Relaxed structures from a DFT study of HfCl4 adsorbed on TiN(111), with a full layer of NH in the places of the next N

They can include metastable forms and reference structures, such as a clean host or a free molecule. Learned potentials proposed many of the starting structures, and made any amorphous part.

A slab (Cl4H12HfN48O12Ti48), relaxed in rev-vdW-DF2 with the first 48 atoms held:
125
Lattice="10.362 0 0 -5.181 8.9737 0 0 0 31.0434" pbc="T T F"
O 1.727 0 5.007
O 6.908 0 5.007
O -0.863 1.496 5.007
O 4.317 1.496 5.007
O 1.727 2.991 5.007
O 6.908 2.991 5.007
O -0.863 4.487 5.007
O 4.317 4.487 5.007
O -3.454 5.982 5.007
O 1.727 5.982 5.007
O -0.863 7.479 5.007
O 4.317 7.479 5.007
Ti 3.454 0 5.958
Ti 8.635 0 5.958
Ti 0.863 1.496 5.958
Ti 6.045 1.496 5.958
Ti -1.727 2.991 5.958
Ti 3.454 2.991 5.958
Ti 0.863 4.487 5.958
Ti 6.045 4.487 5.958
Ti -1.727 5.982 5.958
Ti 3.454 5.982 5.958
Ti -4.317 7.479 5.958
Ti 0.863 7.479 5.958
N 0 0 7.18
N 5.181 0 7.18
N 2.591 1.496 7.18
N 7.772 1.496 7.18
N 0 2.991 7.18
N 5.181 2.991 7.18
N -2.591 4.487 7.18
N 2.591 4.487 7.18
N 0 5.982 7.18
N 5.181 5.982 7.18
N -2.591 7.479 7.18
N 2.591 7.479 7.18
Ti 1.727 0 8.401
Ti 6.908 0 8.401
Ti -0.863 1.496 8.401
Ti 4.317 1.496 8.401
Ti 1.727 2.991 8.401
Ti 6.908 2.991 8.401
Ti -0.863 4.487 8.401
Ti 4.317 4.487 8.401
Ti -3.454 5.982 8.401
Ti 1.727 5.982 8.401
Ti -0.863 7.479 8.401
Ti 4.317 7.479 8.401
N 8.632 0.004 9.623
N 0.863 1.494 9.624
N 6.043 1.498 9.624
N -1.723 2.993 9.622
N 3.452 2.989 9.626
N 0.867 4.487 9.624
N 6.047 4.488 9.624
N -1.722 5.982 9.623
N 3.452 5.986 9.626
N 0.863 7.481 9.624
N 6.043 7.477 9.625
N -1.729 8.972 9.623
Ti 5.174 0.004 10.844
Ti 10.355 0 10.844
Ti 7.773 1.506 10.846
Ti 0.007 2.992 10.843
Ti 5.176 3.002 10.85
Ti 0.008 5.984 10.843
Ti 5.176 5.975 10.85
Ti -2.588 7.471 10.847
Ti 2.587 1.483 10.856
Ti -2.579 4.489 10.852
Ti 2.596 4.488 10.854
Ti 2.586 7.494 10.856
N 6.904 0.011 12.069
N -0.862 1.494 12.07
N 4.311 1.496 12.064
N 1.728 2.987 12.064
N 6.913 2.999 12.058
N -0.853 4.488 12.069
N 4.318 4.488 12.081
N -3.449 5.976 12.059
N 1.728 5.988 12.064
N -0.862 7.481 12.07
N 4.311 7.479 12.063
N -3.458 8.965 12.068
Ti 3.454 0.009 13.336
Ti 0.866 1.5 13.319
Ti 6.055 1.486 13.252
Ti -1.727 2.993 13.312
Ti 3.444 2.992 13.296
Ti 0.859 4.49 13.288
Ti 6.079 4.49 13.279
Ti -1.727 5.987 13.314
Ti 3.444 5.988 13.294
Ti -4.305 7.496 13.251
Ti 0.866 7.48 13.318
Ti 3.454 8.972 13.336
N 5.181 0.019 14.38
N 2.585 1.488 14.362
N 7.76 1.504 14.37
N 0.01 2.995 14.382
N -2.585 4.488 14.38
N 2.632 4.486 14.416
N 0.011 5.979 14.382
N -2.602 7.471 14.37
N 2.586 7.486 14.362
N 5.181 8.955 14.38
N 5.15 3.055 14.46
N 5.149 5.919 14.459
H 5.499 2.443 15.231
H 5.5 6.533 15.227
H 5.21 0.006 15.407
H 2.642 1.624 15.389
H 7.703 1.551 15.397
H -0.001 2.989 15.409
H 2.217 4.491 15.362
H 7.762 4.471 15.41
H 0.002 5.973 15.409
H 2.639 7.34 15.388
H -2.661 7.414 15.397
H -5.152 8.955 15.407
Hf 4.701 4.492 16.195
Cl 3.123 2.85 17.157
Cl 6.39 2.932 17.179
Cl 3.075 6.089 17.156
Cl 6.34 6.103 17.19

A slab (Cl4H12HfN48O12Ti48), relaxed in vdW-DF2 with the first 48 atoms held:
125
Lattice="10.6041 0 0 -5.3021 9.1834 0 0 0 31.7688" pbc="T T F"
O 1.768 0 5.124
O 7.069 0 5.124
O -0.883 1.531 5.124
O 4.418 1.531 5.124
O 1.768 3.061 5.124
O 7.069 3.061 5.124
O -0.883 4.592 5.124
O 4.418 4.592 5.124
O -3.535 6.122 5.124
O 1.768 6.122 5.124
O -0.883 7.653 5.124
O 4.418 7.653 5.124
Ti 3.534 0 6.098
Ti 8.837 0 6.098
Ti 0.883 1.531 6.098
Ti 6.186 1.531 6.098
Ti -1.768 3.061 6.098
Ti 3.534 3.061 6.098
Ti 0.883 4.592 6.098
Ti 6.186 4.592 6.098
Ti -1.768 6.122 6.098
Ti 3.534 6.122 6.098
Ti -4.418 7.653 6.098
Ti 0.883 7.653 6.098
N 0 0 7.348
N 5.302 0 7.348
N 2.651 1.531 7.348
N 7.953 1.531 7.348
N 0 3.061 7.348
N 5.302 3.061 7.348
N -2.651 4.592 7.348
N 2.651 4.592 7.348
N 0 6.122 7.348
N 5.302 6.122 7.348
N -2.651 7.653 7.348
N 2.651 7.653 7.348
Ti 1.768 0 8.597
Ti 7.069 0 8.597
Ti -0.883 1.531 8.597
Ti 4.418 1.531 8.597
Ti 1.768 3.061 8.597
Ti 7.069 3.061 8.597
Ti -0.883 4.592 8.597
Ti 4.418 4.592 8.597
Ti -3.535 6.122 8.597
Ti 1.768 6.122 8.597
Ti -0.883 7.653 8.597
Ti 4.418 7.653 8.597
N 8.834 0.004 9.845
N 0.884 1.528 9.848
N 6.183 1.534 9.849
N -1.765 3.063 9.845
N 0.887 4.592 9.845
N 6.184 4.593 9.847
N -1.764 6.121 9.846
N 0.885 7.657 9.848
N 6.183 7.651 9.85
N -1.77 9.181 9.845
N 3.532 3.058 9.851
N 3.532 6.126 9.851
Ti 5.288 0.005 11.095
Ti 2.65 1.51 11.117
Ti 7.956 1.541 11.098
Ti 0.009 3.064 11.087
Ti 5.298 3.077 11.105
Ti -2.649 4.593 11.105
Ti 2.653 4.592 11.108
Ti 0.01 6.122 11.087
Ti 5.297 6.11 11.105
Ti -2.647 7.646 11.099
Ti 2.65 7.676 11.117
Ti 5.288 9.181 11.096
N 7.067 0.012 12.348
N -0.882 1.525 12.346
N 4.414 1.535 12.349
N 1.762 3.056 12.339
N 7.069 3.074 12.342
N -0.881 4.592 12.333
N 1.763 6.128 12.339
N 7.069 6.111 12.343
N 4.414 7.649 12.349
N -0.882 7.658 12.345
N -3.537 9.172 12.348
N 4.421 4.592 12.365
Ti 6.21 1.51 13.547
Ti -4.392 7.681 13.546
Ti 0.885 1.539 13.63
Ti 3.523 3.075 13.61
Ti 8.835 3.057 13.614
Ti 0.872 4.595 13.607
Ti 6.221 4.595 13.623
Ti -1.769 6.133 13.616
Ti 3.523 6.114 13.61
Ti 0.885 7.651 13.63
Ti 3.541 0.014 13.673
Ti 3.54 9.177 13.673
N 5.303 0.021 14.697
N 2.647 1.527 14.685
N 7.951 1.533 14.675
N 0 3.062 14.688
N -2.627 4.592 14.684
N 2.619 4.591 14.673
N 0 6.122 14.688
N -2.653 7.651 14.675
N 2.647 7.656 14.684
N 5.303 9.162 14.697
N 5.261 3.156 14.825
N 5.26 6.024 14.827
H 5.451 2.432 15.528
H 5.455 6.754 15.524
H 2.688 1.624 15.705
H 7.89 1.603 15.695
H -0.011 3.066 15.71
H -2.553 4.584 15.704
H 2.457 4.589 15.683
H -0.008 6.111 15.709
H -2.714 7.576 15.695
H 2.688 7.553 15.704
H -5.259 9.178 15.718
H 0.043 9.181 15.718
Hf 5.137 4.596 16.714
Cl 3.476 2.945 17.592
Cl 6.83 2.966 17.591
Cl 3.462 6.231 17.592
Cl 6.814 6.239 17.596
